Relaxed structures from a DFT study of Nb at the Σ17 (530)[001] symmetric tilt grain boundary in bcc Mo

They can include metastable forms and reference structures, such as a clean host or a free molecule. Learned potentials proposed many of the starting structures, and made any amorphous part.

A periodic cell (Mo143Nb), relaxed in r2SCAN with the first 24 atoms held:
144
Lattice="9.4523 0 0 4.7262 9.186 0 0 0 26.3686" pbc="T T T"
Mo 3.284 4.9 0.523
Mo 6.435 4.9 0.523
Mo 9.585 4.9 0.523
Mo 4.811 7.105 0.649
Mo 7.962 7.105 0.649
Mo 11.112 7.105 0.649
Mo 2.116 0.154 1.606
Mo 5.267 0.154 1.606
Mo 8.418 0.154 1.606
Mo 3.649 2.293 1.946
Mo 6.8 2.293 1.946
Mo 9.951 2.293 1.946
Mo 6.012 6.886 24.422
Mo 9.163 6.886 24.422
Mo 12.314 6.886 24.422
Mo 4.479 4.747 24.763
Mo 7.63 4.747 24.763
Mo 10.781 4.747 24.763
Mo 2.448 2.512 25.72
Mo 5.598 2.512 25.72
Mo 8.749 2.512 25.72
Mo 0.921 0.307 25.845
Mo 4.072 0.307 25.845
Mo 7.223 0.307 25.845
Mo 5.048 4.444 2.581
Mo 8.199 4.444 2.58
Mo 11.35 4.444 2.58
Mo 3.483 6.638 3.038
Mo 6.634 6.639 3.04
Mo 9.785 6.639 3.039
Mo 5.147 8.756 3.643
Mo 8.298 8.757 3.643
Mo 11.449 8.757 3.643
Mo 1.993 1.772 4.174
Mo 5.144 1.772 4.174
Mo 8.295 1.773 4.173
Mo 3.543 3.917 4.697
Mo 6.694 3.916 4.697
Mo 9.845 3.917 4.697
Mo 5.116 6.078 5.234
Mo 8.266 6.078 5.233
Mo 11.417 6.078 5.233
Mo 6.702 8.23 5.789
Mo 9.852 8.231 5.788
Mo 13.003 8.231 5.786
Mo 3.553 1.21 6.313
Mo 6.703 1.209 6.313
Mo 9.855 1.208 6.31
Mo 1.969 3.37 6.866
Mo 5.12 3.37 6.867
Mo 8.269 3.37 6.866
Mo 3.547 5.534 7.391
Mo 6.699 5.533 7.391
Mo 9.847 5.534 7.389
Mo 5.133 7.688 7.946
Mo 8.283 7.688 7.944
Mo 11.431 7.686 7.948
Mo 1.978 0.666 8.481
Mo 5.129 0.666 8.48
Mo 8.278 0.663 8.48
Mo 3.527 2.808 9.009
Mo 6.678 2.809 9.01
Mo 9.829 2.804 8.996
Mo 5.101 5.011 9.535
Mo 8.251 5.012 9.537
Mo 11.406 5.008 9.532
Mo 6.762 7.133 10.136
Mo 9.928 7.133 10.133
Mo 13.066 7.128 10.14
Mo 0.472 0.137 10.595
Mo 3.627 0.128 10.601
Mo 6.775 0.131 10.599
Mo 1.863 2.289 11.239
Mo 5.011 2.295 11.236
Mo 8.157 2.277 11.236
Mo 3.401 4.434 11.578
Mo 6.546 4.439 11.58
Mo 9.723 4.386 11.556
Mo 5.432 6.689 12.531
Nb 8.618 6.622 12.609
Mo 11.765 6.676 12.56
Mo 6.957 8.904 12.666
Mo 10.123 8.91 12.67
Mo 13.27 8.875 12.659
Mo 7.715 4.23 13.716
Mo 4.589 4.298 13.709
Mo 10.88 4.305 13.704
Mo 3.065 2.095 13.844
Mo 9.374 2.079 13.842
Mo 6.206 2.084 13.855
Mo 5.762 9.034 14.797
Mo 8.91 9.043 14.798
Mo 12.067 9.04 14.795
Mo 4.228 6.896 15.138
Mo 10.536 6.908 15.15
Mo 7.364 6.903 15.163
Mo 5.967 4.747 15.777
Mo 2.817 4.75 15.767
Mo 9.117 4.758 15.756
Mo 7.539 2.549 16.242
Mo 4.388 2.557 16.23
Mo 10.687 2.559 16.224
Mo 2.724 0.436 16.839
Mo 5.877 0.434 16.837
Mo 9.027 0.43 16.836
Mo 5.883 7.416 17.366
Mo 9.031 7.42 17.368
Mo 12.183 7.418 17.365
Mo 4.332 5.27 17.889
Mo 7.486 5.268 17.891
Mo 10.633 5.271 17.885
Mo 2.76 3.11 18.425
Mo 5.911 3.108 18.428
Mo 9.063 3.11 18.423
Mo 1.176 0.955 18.978
Mo 4.327 0.955 18.979
Mo 7.478 0.953 18.98
Mo 4.325 7.974 19.505
Mo 7.477 7.974 19.505
Mo 10.628 7.974 19.504
Mo 5.909 5.814 20.059
Mo 9.061 5.814 20.058
Mo 12.21 5.813 20.057
Mo 4.332 3.648 20.583
Mo 7.483 3.647 20.584
Mo 10.634 3.648 20.583
Mo 2.748 1.494 21.136
Mo 5.899 1.493 21.137
Mo 9.05 1.494 21.136
Mo 5.901 8.517 21.673
Mo 9.052 8.517 21.673
Mo 12.203 8.516 21.673
Mo 4.357 6.37 22.197
Mo 7.508 6.37 22.196
Mo 10.658 6.37 22.196
Mo 2.786 4.17 22.724
Mo 5.937 4.169 22.725
Mo 9.088 4.17 22.725
Mo 1.121 2.048 23.332
Mo 4.271 2.048 23.332
Mo 7.423 2.047 23.332
Mo 7.414 9.038 23.788
Mo 10.565 9.038 23.788
Mo 13.716 9.038 23.788

A periodic cell (Mo143Nb), relaxed in r2SCAN with the first 24 atoms held:
144
Lattice="9.4523 0 0 4.7262 9.186 0 0 0 26.3686" pbc="T T T"
Mo 3.284 4.9 0.523
Mo 6.435 4.9 0.523
Mo 9.585 4.9 0.523
Mo 4.811 7.105 0.649
Mo 7.962 7.105 0.649
Mo 11.112 7.105 0.649
Mo 2.116 0.154 1.606
Mo 5.267 0.154 1.606
Mo 8.418 0.154 1.606
Mo 3.649 2.293 1.946
Mo 6.8 2.293 1.946
Mo 9.951 2.293 1.946
Mo 6.012 6.886 24.422
Mo 9.163 6.886 24.422
Mo 12.314 6.886 24.422
Mo 4.479 4.747 24.763
Mo 7.63 4.747 24.763
Mo 10.781 4.747 24.763
Mo 2.448 2.512 25.72
Mo 5.598 2.512 25.72
Mo 8.749 2.512 25.72
Mo 0.921 0.307 25.845
Mo 4.072 0.307 25.845
Mo 7.223 0.307 25.845
Mo 5.048 4.437 2.579
Mo 8.199 4.438 2.58
Mo 11.35 4.438 2.58
Mo 3.481 6.632 3.038
Mo 6.633 6.633 3.036
Mo 9.784 6.632 3.038
Mo 5.145 8.748 3.641
Mo 8.296 8.747 3.64
Mo 11.446 8.748 3.641
Mo 1.991 1.763 4.175
Mo 5.141 1.763 4.178
Mo 8.292 1.763 4.177
Mo 3.541 3.906 4.699
Mo 6.692 3.906 4.695
Mo 9.843 3.906 4.699
Mo 5.112 6.061 5.229
Mo 8.264 6.063 5.233
Mo 11.414 6.064 5.232
Mo 6.699 8.215 5.784
Mo 9.85 8.216 5.786
Mo 13 8.216 5.785
Mo 3.549 1.194 6.308
Mo 6.699 1.197 6.312
Mo 9.851 1.195 6.309
Mo 1.963 3.354 6.87
Mo 5.113 3.353 6.876
Mo 8.267 3.353 6.874
Mo 3.539 5.518 7.394
Mo 6.692 5.512 7.391
Mo 9.842 5.516 7.394
Mo 5.127 7.658 7.925
Mo 8.279 7.663 7.937
Mo 11.429 7.665 7.941
Mo 1.977 0.648 8.475
Mo 5.125 0.647 8.478
Mo 8.271 0.647 8.474
Mo 3.522 2.792 9.008
Mo 6.67 2.788 9.017
Mo 9.81 2.788 9.011
Mo 5.088 4.988 9.541
Mo 8.239 4.985 9.544
Mo 11.389 4.979 9.547
Mo 6.764 7.094 10.127
Mo 9.915 7.113 10.133
Mo 13.065 7.113 10.136
Mo 0.463 0.064 10.548
Mo 3.634 0.097 10.576
Mo 6.779 0.108 10.582
Nb 1.815 2.229 11.331
Mo 4.992 2.267 11.265
Mo 8.132 2.266 11.271
Mo 3.386 4.438 11.591
Mo 6.527 4.416 11.585
Mo 9.675 4.438 11.6
Mo 5.434 6.668 12.544
Mo 11.734 6.688 12.539
Mo 8.588 6.662 12.551
Mo 7.035 8.803 12.658
Mo 10.156 8.868 12.658
Mo 13.329 8.892 12.656
Mo 4.571 4.288 13.725
Mo 7.717 4.297 13.724
Mo 10.877 4.305 13.728
Mo 6.151 2.114 13.907
Mo 3.018 2.121 13.961
Mo 9.28 2.142 13.954
Mo 5.773 9.088 14.761
Mo 8.925 9.063 14.782
Mo 12.075 9.067 14.772
Mo 4.242 6.923 15.128
Mo 7.391 6.916 15.146
Mo 10.542 6.92 15.137
Mo 2.82 4.782 15.785
Mo 5.968 4.777 15.778
Mo 9.118 4.786 15.782
Mo 7.537 2.575 16.248
Mo 4.386 2.574 16.25
Mo 10.69 2.583 16.254
Mo 2.732 0.446 16.832
Mo 5.887 0.447 16.832
Mo 9.039 0.447 16.826
Mo 5.884 7.445 17.356
Mo 9.037 7.444 17.366
Mo 12.188 7.444 17.361
Mo 4.338 5.292 17.892
Mo 7.488 5.291 17.893
Mo 10.639 5.293 17.893
Mo 2.765 3.125 18.431
Mo 5.917 3.125 18.43
Mo 9.066 3.124 18.43
Mo 1.179 0.969 18.981
Mo 4.331 0.969 18.982
Mo 7.482 0.968 18.98
Mo 4.33 7.99 19.503
Mo 7.48 7.989 19.504
Mo 10.632 7.989 19.504
Mo 5.913 5.831 20.058
Mo 9.064 5.83 20.059
Mo 12.215 5.83 20.059
Mo 4.336 3.661 20.585
Mo 7.486 3.661 20.585
Mo 10.637 3.661 20.586
Mo 2.752 1.503 21.139
Mo 5.903 1.503 21.139
Mo 9.053 1.504 21.138
Mo 5.903 8.527 21.674
Mo 9.054 8.527 21.674
Mo 12.205 8.527 21.673
Mo 4.359 6.379 22.197
Mo 7.509 6.379 22.197
Mo 10.66 6.379 22.198
Mo 2.788 4.177 22.724
Mo 5.938 4.177 22.724
Mo 9.089 4.177 22.725
Mo 1.12 2.053 23.333
Mo 4.27 2.053 23.333
Mo 7.421 2.053 23.333
Mo 7.415 9.042 23.788
Mo 10.565 9.042 23.789
Mo 13.716 9.043 23.788

A periodic cell (Mo143Nb), relaxed in r2SCAN with the first 24 atoms held:
144
Lattice="9.4523 0 0 4.7262 9.186 0 0 0 26.3686" pbc="T T T"
Mo 3.284 4.9 0.523
Mo 6.435 4.9 0.523
Mo 9.585 4.9 0.523
Mo 4.811 7.105 0.649
Mo 7.962 7.105 0.649
Mo 11.112 7.105 0.649
Mo 2.116 0.154 1.606
Mo 5.267 0.154 1.606
Mo 8.418 0.154 1.606
Mo 3.649 2.293 1.946
Mo 6.8 2.293 1.946
Mo 9.951 2.293 1.946
Mo 6.012 6.886 24.422
Mo 9.163 6.886 24.422
Mo 12.314 6.886 24.422
Mo 4.479 4.747 24.763
Mo 7.63 4.747 24.763
Mo 10.781 4.747 24.763
Mo 2.448 2.512 25.72
Mo 5.598 2.512 25.72
Mo 8.749 2.512 25.72
Mo 0.921 0.307 25.845
Mo 4.072 0.307 25.845
Mo 7.223 0.307 25.845
Mo 5.047 4.444 2.58
Mo 8.198 4.443 2.579
Mo 11.349 4.442 2.58
Mo 3.482 6.639 3.042
Mo 6.634 6.639 3.042
Mo 9.783 6.638 3.039
Mo 5.145 8.756 3.642
Mo 8.296 8.756 3.645
Mo 11.446 8.756 3.645
Mo 1.991 1.769 4.177
Mo 5.141 1.771 4.175
Mo 8.291 1.769 4.176
Mo 3.54 3.916 4.697
Mo 6.691 3.916 4.697
Mo 9.842 3.914 4.697
Mo 5.112 6.078 5.235
Mo 8.263 6.075 5.23
Mo 11.413 6.076 5.231
Mo 6.7 8.228 5.794
Mo 9.848 8.23 5.787
Mo 12.998 8.23 5.793
Mo 3.55 1.213 6.313
Mo 6.7 1.211 6.314
Mo 9.851 1.206 6.314
Mo 1.964 3.366 6.864
Mo 5.115 3.37 6.868
Mo 8.266 3.365 6.865
Mo 3.544 5.532 7.391
Mo 6.692 5.531 7.392
Mo 9.844 5.532 7.393
Mo 5.126 7.685 7.948
Mo 8.271 7.69 7.935
Mo 11.439 7.688 7.937
Mo 1.971 0.663 8.485
Mo 5.122 0.663 8.486
Mo 8.275 0.663 8.487
Mo 3.519 2.815 9.009
Mo 6.674 2.811 9.01
Mo 9.823 2.799 9.009
Mo 5.095 5.007 9.54
Mo 8.236 4.989 9.533
Mo 11.408 4.983 9.529
Mo 6.757 7.123 10.147
Mo 13.07 7.124 10.15
Nb 9.915 7.123 10.178
Mo 0.473 0.127 10.602
Mo 6.781 0.147 10.611
Mo 3.614 0.152 10.611
Mo 1.86 2.279 11.249
Mo 5.011 2.297 11.245
Mo 8.159 2.278 11.252
Mo 3.397 4.429 11.584
Mo 6.545 4.43 11.582
Mo 9.696 4.412 11.582
Mo 5.457 6.671 12.556
Mo 8.61 6.664 12.633
Mo 11.771 6.669 12.584
Mo 6.964 8.865 12.668
Mo 10.114 8.898 12.672
Mo 13.276 8.873 12.668
Mo 4.588 4.287 13.712
Mo 7.734 4.275 13.716
Mo 10.888 4.285 13.71
Mo 3.065 2.083 13.84
Mo 6.207 2.091 13.86
Mo 9.362 2.09 13.858
Mo 5.768 9.041 14.796
Mo 8.919 9.044 14.803
Mo 12.071 9.046 14.797
Mo 4.236 6.899 15.139
Mo 7.387 6.898 15.141
Mo 10.538 6.902 15.141
Mo 2.824 4.751 15.766
Mo 5.975 4.751 15.772
Mo 9.126 4.753 15.768
Mo 4.392 2.556 16.231
Mo 7.543 2.555 16.235
Mo 10.694 2.556 16.23
Mo 2.729 0.432 16.837
Mo 5.882 0.432 16.837
Mo 9.032 0.432 16.836
Mo 5.885 7.418 17.366
Mo 9.037 7.418 17.367
Mo 12.187 7.418 17.365
Mo 4.338 5.272 17.887
Mo 7.49 5.272 17.889
Mo 10.641 5.272 17.887
Mo 2.765 3.11 18.424
Mo 5.915 3.109 18.425
Mo 9.067 3.111 18.424
Mo 1.181 0.955 18.979
Mo 4.331 0.955 18.98
Mo 7.483 0.955 18.979
Mo 4.33 7.974 19.503
Mo 7.48 7.975 19.504
Mo 10.632 7.975 19.504
Mo 5.913 5.814 20.058
Mo 9.064 5.814 20.058
Mo 12.214 5.814 20.057
Mo 4.335 3.649 20.583
Mo 7.486 3.648 20.583
Mo 10.637 3.649 20.582
Mo 2.751 1.494 21.136
Mo 5.902 1.494 21.137
Mo 9.053 1.494 21.135
Mo 5.904 8.518 21.673
Mo 9.055 8.517 21.673
Mo 12.205 8.517 21.673
Mo 4.359 6.371 22.196
Mo 7.51 6.371 22.196
Mo 10.66 6.371 22.196
Mo 2.788 4.17 22.724
Mo 5.939 4.17 22.725
Mo 9.09 4.17 22.724
Mo 1.122 2.048 23.332
Mo 4.273 2.048 23.332
Mo 7.424 2.048 23.332
Mo 7.416 9.038 23.788
Mo 10.566 9.038 23.788
Mo 13.717 9.039 23.787

A periodic cell (Mo143Nb), relaxed in r2SCAN with the first 24 atoms held:
144
Lattice="9.4523 0 0 4.7262 9.186 0 0 0 26.3686" pbc="T T T"
Mo 3.284 4.9 0.523
Mo 6.435 4.9 0.523
Mo 9.585 4.9 0.523
Mo 4.811 7.105 0.649
Mo 7.962 7.105 0.649
Mo 11.112 7.105 0.649
Mo 2.116 0.154 1.606
Mo 5.267 0.154 1.606
Mo 8.418 0.154 1.606
Mo 3.649 2.293 1.946
Mo 6.8 2.293 1.946
Mo 9.951 2.293 1.946
Mo 6.012 6.886 24.422
Mo 9.163 6.886 24.422
Mo 12.314 6.886 24.422
Mo 4.479 4.747 24.763
Mo 7.63 4.747 24.763
Mo 10.781 4.747 24.763
Mo 2.448 2.512 25.72
Mo 5.598 2.512 25.72
Mo 8.749 2.512 25.72
Mo 0.921 0.307 25.845
Mo 4.072 0.307 25.845
Mo 7.223 0.307 25.845
Mo 5.047 4.448 2.58
Mo 8.197 4.447 2.58
Mo 11.348 4.446 2.579
Mo 3.479 6.642 3.04
Mo 6.631 6.642 3.038
Mo 9.781 6.642 3.039
Mo 5.144 8.76 3.645
Mo 8.295 8.76 3.645
Mo 11.446 8.762 3.645
Mo 1.991 1.775 4.172
Mo 5.142 1.777 4.174
Mo 8.293 1.777 4.174
Mo 3.539 3.921 4.695
Mo 6.691 3.924 4.699
Mo 9.841 3.921 4.696
Mo 5.112 6.083 5.237
Mo 8.265 6.083 5.236
Mo 11.414 6.084 5.23
Mo 6.698 8.237 5.789
Mo 9.849 8.242 5.788
Mo 12.999 8.242 5.788
Mo 3.548 1.217 6.312
Mo 6.699 1.222 6.314
Mo 9.849 1.217 6.312
Mo 1.963 3.373 6.863
Mo 5.115 3.379 6.869
Mo 8.263 3.378 6.87
Mo 3.548 5.547 7.38
Mo 6.691 5.543 7.395
Mo 9.833 5.546 7.382
Mo 5.126 7.699 7.947
Mo 8.273 7.698 7.945
Mo 11.425 7.704 7.943
Mo 1.971 0.671 8.486
Mo 5.121 0.681 8.483
Mo 8.273 0.68 8.485
Mo 3.53 2.809 9.013
Mo 6.671 2.822 9.014
Mo 9.813 2.808 9.014
Mo 5.097 5.018 9.545
Mo 8.242 5.018 9.548
Nb 11.396 5.016 9.548
Mo 6.755 7.139 10.141
Mo 9.891 7.164 10.141
Mo 13.07 7.157 10.141
Mo 0.465 0.143 10.603
Mo 3.617 0.142 10.601
Mo 6.767 0.154 10.603
Mo 8.161 2.294 11.25
Mo 1.859 2.294 11.259
Mo 5.012 2.294 11.251
Mo 3.409 4.443 11.612
Mo 6.543 4.445 11.59
Mo 9.679 4.445 11.612
Mo 5.413 6.682 12.521
Mo 8.557 6.684 12.521
Mo 11.708 6.682 12.508
Mo 6.959 8.873 12.663
Mo 10.11 8.876 12.665
Mo 13.259 8.878 12.665
Mo 4.61 4.264 13.723
Mo 7.753 4.276 13.716
Mo 10.912 4.276 13.72
Mo 3.066 2.08 13.85
Mo 6.22 2.078 13.842
Mo 9.366 2.08 13.855
Mo 5.757 9.022 14.793
Mo 8.91 9.022 14.795
Mo 12.061 9.02 14.794
Mo 4.232 6.879 15.129
Mo 7.383 6.881 15.131
Mo 10.532 6.88 15.132
Mo 2.832 4.731 15.78
Mo 5.985 4.733 15.781
Mo 9.134 4.732 15.777
Mo 4.397 2.535 16.234
Mo 7.548 2.535 16.231
Mo 10.698 2.537 16.233
Mo 2.728 0.416 16.834
Mo 5.879 0.416 16.834
Mo 9.03 0.416 16.834
Mo 5.884 7.403 17.362
Mo 9.036 7.402 17.363
Mo 12.187 7.402 17.363
Mo 4.341 5.257 17.889
Mo 7.492 5.257 17.887
Mo 10.642 5.257 17.889
Mo 2.768 3.094 18.428
Mo 5.919 3.094 18.428
Mo 9.069 3.094 18.427
Mo 1.182 0.941 18.978
Mo 4.333 0.941 18.978
Mo 7.484 0.941 18.978
Mo 4.331 7.962 19.502
Mo 7.482 7.962 19.502
Mo 10.633 7.962 19.502
Mo 5.915 5.804 20.058
Mo 9.066 5.804 20.058
Mo 12.216 5.804 20.058
Mo 4.337 3.638 20.583
Mo 7.488 3.638 20.583
Mo 10.639 3.638 20.583
Mo 2.753 1.484 21.136
Mo 5.904 1.484 21.136
Mo 9.054 1.484 21.136
Mo 5.905 8.509 21.672
Mo 9.056 8.509 21.672
Mo 12.207 8.509 21.672
Mo 4.359 6.364 22.195
Mo 7.51 6.364 22.195
Mo 10.66 6.364 22.195
Mo 2.789 4.164 22.725
Mo 5.939 4.164 22.725
Mo 9.09 4.164 22.726
Mo 1.123 2.044 23.332
Mo 4.274 2.044 23.332
Mo 7.425 2.044 23.332
Mo 7.417 9.034 23.788
Mo 10.567 9.034 23.788
Mo 13.718 9.034 23.788

A periodic cell (Mo143Nb), relaxed in r2SCAN with the first 24 atoms held:
144
Lattice="9.4523 0 0 4.7262 9.186 0 0 0 26.3686" pbc="T T T"
Mo 3.284 4.9 0.523
Mo 6.435 4.9 0.523
Mo 9.585 4.9 0.523
Mo 4.811 7.105 0.649
Mo 7.962 7.105 0.649
Mo 11.112 7.105 0.649
Mo 2.116 0.154 1.606
Mo 5.267 0.154 1.606
Mo 8.418 0.154 1.606
Mo 3.649 2.293 1.946
Mo 6.8 2.293 1.946
Mo 9.951 2.293 1.946
Mo 6.012 6.886 24.422
Mo 9.163 6.886 24.422
Mo 12.314 6.886 24.422
Mo 4.479 4.747 24.763
Mo 7.63 4.747 24.763
Mo 10.781 4.747 24.763
Mo 2.448 2.512 25.72
Mo 5.598 2.512 25.72
Mo 8.749 2.512 25.72
Mo 0.921 0.307 25.845
Mo 4.072 0.307 25.845
Mo 7.223 0.307 25.845
Mo 5.047 4.446 2.579
Mo 8.198 4.446 2.58
Mo 11.349 4.446 2.579
Mo 3.482 6.641 3.039
Mo 6.633 6.641 3.039
Mo 9.783 6.641 3.04
Mo 5.146 8.76 3.644
Mo 8.296 8.761 3.645
Mo 11.448 8.761 3.645
Mo 1.992 1.776 4.175
Mo 5.144 1.776 4.174
Mo 8.295 1.775 4.175
Mo 3.542 3.92 4.697
Mo 6.693 3.92 4.698
Mo 9.844 3.921 4.698
Mo 5.114 6.082 5.232
Mo 8.265 6.083 5.233
Mo 11.415 6.082 5.232
Mo 6.7 8.235 5.787
Mo 9.851 8.237 5.789
Mo 13.002 8.235 5.787
Mo 3.549 1.214 6.315
Mo 6.702 1.215 6.315
Mo 9.851 1.216 6.312
Mo 1.968 3.381 6.867
Mo 5.118 3.376 6.869
Mo 8.268 3.38 6.867
Mo 3.543 5.54 7.389
Mo 6.694 5.54 7.39
Mo 9.845 5.545 7.392
Mo 5.129 7.692 7.946
Mo 8.281 7.694 7.946
Mo 11.43 7.695 7.945
Mo 1.983 0.676 8.475
Mo 5.125 0.672 8.484
Mo 8.272 0.674 8.475
Mo 3.53 2.819 9.006
Mo 6.676 2.818 9.009
Mo 9.829 2.827 9.005
Mo 5.097 5.012 9.54
Mo 8.246 5.021 9.539
Mo 11.4 5.023 9.537
Mo 6.771 7.125 10.141
Mo 9.913 7.139 10.143
Mo 13.052 7.122 10.141
Mo 3.622 0.145 10.607
Mo 6.766 0.143 10.602
Nb 0.467 0.152 10.624
Mo 1.889 2.325 11.24
Mo 5.02 2.291 11.245
Mo 8.155 2.311 11.244
Mo 3.4 4.433 11.583
Mo 6.549 4.434 11.585
Mo 9.7 4.447 11.58
Mo 5.437 6.675 12.548
Mo 8.584 6.673 12.533
Mo 11.735 6.668 12.547
Mo 6.989 8.872 12.688
Mo 10.116 8.875 12.664
Mo 13.234 8.858 12.69
Mo 4.6 4.285 13.712
Mo 7.748 4.286 13.713
Mo 10.896 4.28 13.711
Mo 3.077 2.085 13.843
Mo 6.225 2.086 13.846
Mo 9.388 2.072 13.785
Mo 5.761 9.027 14.799
Mo 8.916 9.028 14.795
Mo 12.057 9.025 14.804
Mo 4.234 6.884 15.141
Mo 7.384 6.884 15.141
Mo 10.532 6.883 15.139
Mo 2.829 4.738 15.772
Mo 5.98 4.737 15.773
Mo 9.13 4.732 15.771
Mo 4.393 2.544 16.228
Mo 7.545 2.541 16.225
Mo 10.695 2.541 16.224
Mo 2.727 0.421 16.834
Mo 5.874 0.423 16.841
Mo 9.029 0.42 16.834
Mo 5.884 7.407 17.366
Mo 9.034 7.405 17.364
Mo 12.185 7.406 17.366
Mo 4.338 5.261 17.888
Mo 7.49 5.26 17.888
Mo 10.64 5.26 17.887
Mo 2.765 3.099 18.423
Mo 5.915 3.1 18.426
Mo 9.067 3.098 18.424
Mo 1.18 0.946 18.977
Mo 4.331 0.945 18.977
Mo 7.482 0.946 18.977
Mo 4.329 7.966 19.503
Mo 7.48 7.966 19.502
Mo 10.63 7.965 19.504
Mo 5.912 5.807 20.058
Mo 9.063 5.807 20.057
Mo 12.214 5.806 20.057
Mo 4.335 3.641 20.582
Mo 7.486 3.641 20.582
Mo 10.636 3.641 20.582
Mo 2.75 1.488 21.135
Mo 5.901 1.488 21.135
Mo 9.052 1.488 21.136
Mo 5.903 8.512 21.672
Mo 9.054 8.512 21.672
Mo 12.205 8.512 21.672
Mo 4.358 6.366 22.195
Mo 7.509 6.366 22.195
Mo 10.659 6.366 22.195
Mo 2.788 4.166 22.725
Mo 5.938 4.166 22.725
Mo 9.089 4.166 22.725
Mo 1.123 2.045 23.331
Mo 4.273 2.045 23.331
Mo 7.424 2.045 23.331
Mo 7.415 9.036 23.788
Mo 10.566 9.036 23.787
Mo 13.717 9.036 23.788

A periodic cell (Mo143Nb), relaxed in r2SCAN with the first 24 atoms held:
144
Lattice="9.4523 0 0 4.7262 9.186 0 0 0 26.3686" pbc="T T T"
Mo 3.284 4.9 0.523
Mo 6.435 4.9 0.523
Mo 9.585 4.9 0.523
Mo 4.811 7.105 0.649
Mo 7.962 7.105 0.649
Mo 11.112 7.105 0.649
Mo 2.116 0.154 1.606
Mo 5.267 0.154 1.606
Mo 8.418 0.154 1.606
Mo 3.649 2.293 1.946
Mo 6.8 2.293 1.946
Mo 9.951 2.293 1.946
Mo 6.012 6.886 24.422
Mo 9.163 6.886 24.422
Mo 12.314 6.886 24.422
Mo 4.479 4.747 24.763
Mo 7.63 4.747 24.763
Mo 10.781 4.747 24.763
Mo 2.448 2.512 25.72
Mo 5.598 2.512 25.72
Mo 8.749 2.512 25.72
Mo 0.921 0.307 25.845
Mo 4.072 0.307 25.845
Mo 7.223 0.307 25.845
Mo 5.046 4.446 2.579
Mo 8.197 4.445 2.579
Mo 11.348 4.445 2.579
Mo 3.48 6.641 3.038
Mo 6.631 6.641 3.039
Mo 9.781 6.641 3.038
Mo 5.145 8.759 3.642
Mo 8.296 8.76 3.643
Mo 11.447 8.759 3.643
Mo 1.991 1.775 4.174
Mo 5.141 1.775 4.174
Mo 8.293 1.775 4.173
Mo 3.54 3.92 4.696
Mo 6.691 3.92 4.697
Mo 9.841 3.921 4.696
Mo 5.112 6.081 5.231
Mo 8.263 6.081 5.231
Mo 11.413 6.08 5.231
Mo 6.698 8.235 5.788
Mo 9.848 8.235 5.785
Mo 12.999 8.235 5.786
Mo 3.548 1.215 6.312
Mo 6.698 1.215 6.311
Mo 9.85 1.215 6.309
Mo 1.963 3.375 6.868
Mo 5.115 3.377 6.866
Mo 8.265 3.375 6.868
Mo 3.54 5.539 7.39
Mo 6.692 5.539 7.391
Mo 9.841 5.54 7.391
Mo 5.126 7.692 7.943
Mo 8.277 7.69 7.941
Mo 11.426 7.689 7.937
Mo 1.974 0.669 8.484
Mo 5.121 0.671 8.475
Mo 8.274 0.67 8.479
Mo 3.52 2.823 9.006
Mo 6.674 2.82 9.007
Mo 9.823 2.815 9.01
Mo 5.095 5.017 9.538
Mo 8.245 5.012 9.54
Mo 11.395 5.014 9.536
Mo 6.758 7.133 10.138
Mo 9.908 7.136 10.138
Mo 13.063 7.134 10.132
Mo 0.463 0.143 10.594
Mo 6.777 0.14 10.563
Mo 3.606 0.151 10.581
Mo 1.859 2.295 11.244
Mo 5.01 2.312 11.231
Mo 8.16 2.288 11.247
Mo 3.393 4.449 11.584
Mo 6.548 4.444 11.584
Mo 9.701 4.43 11.583
Mo 5.425 6.681 12.532
Mo 8.566 6.658 12.543
Mo 11.731 6.652 12.487
Mo 6.958 8.875 12.656
Nb 10.121 8.913 12.672
Mo 13.275 8.877 12.659
Mo 4.596 4.292 13.714
Mo 7.755 4.28 13.711
Mo 10.9 4.28 13.712
Mo 3.082 2.075 13.823
Mo 9.377 2.089 13.844
Mo 6.23 2.123 13.868
Mo 5.765 9.031 14.793
Mo 8.898 9.027 14.826
Mo 12.076 9.038 14.798
Mo 4.235 6.889 15.134
Mo 7.381 6.885 15.134
Mo 10.541 6.888 15.14
Mo 2.829 4.74 15.772
Mo 5.979 4.743 15.778
Mo 9.133 4.742 15.775
Mo 4.395 2.547 16.231
Mo 10.7 2.545 16.229
Mo 7.551 2.551 16.239
Mo 2.73 0.423 16.839
Mo 5.886 0.426 16.838
Mo 9.034 0.424 16.835
Mo 5.887 7.41 17.365
Mo 9.038 7.408 17.37
Mo 12.188 7.409 17.366
Mo 4.34 5.263 17.889
Mo 7.492 5.264 17.89
Mo 10.643 5.264 17.89
Mo 2.768 3.102 18.426
Mo 5.919 3.102 18.428
Mo 9.07 3.102 18.427
Mo 1.181 0.948 18.981
Mo 4.334 0.948 18.98
Mo 7.484 0.947 18.979
Mo 4.331 7.968 19.503
Mo 7.482 7.968 19.504
Mo 10.633 7.968 19.504
Mo 5.915 5.809 20.059
Mo 9.065 5.808 20.059
Mo 12.216 5.809 20.059
Mo 4.337 3.643 20.584
Mo 7.488 3.643 20.585
Mo 10.639 3.643 20.584
Mo 2.753 1.489 21.137
Mo 5.904 1.489 21.137
Mo 9.054 1.489 21.136
Mo 5.905 8.513 21.674
Mo 9.056 8.513 21.673
Mo 12.207 8.513 21.673
Mo 4.359 6.367 22.196
Mo 7.51 6.367 22.196
Mo 10.661 6.367 22.196
Mo 2.789 4.166 22.725
Mo 5.939 4.166 22.726
Mo 9.091 4.166 22.726
Mo 1.123 2.046 23.333
Mo 4.274 2.045 23.333
Mo 7.425 2.045 23.333
Mo 7.417 9.036 23.788
Mo 10.567 9.036 23.789
Mo 13.718 9.036 23.788
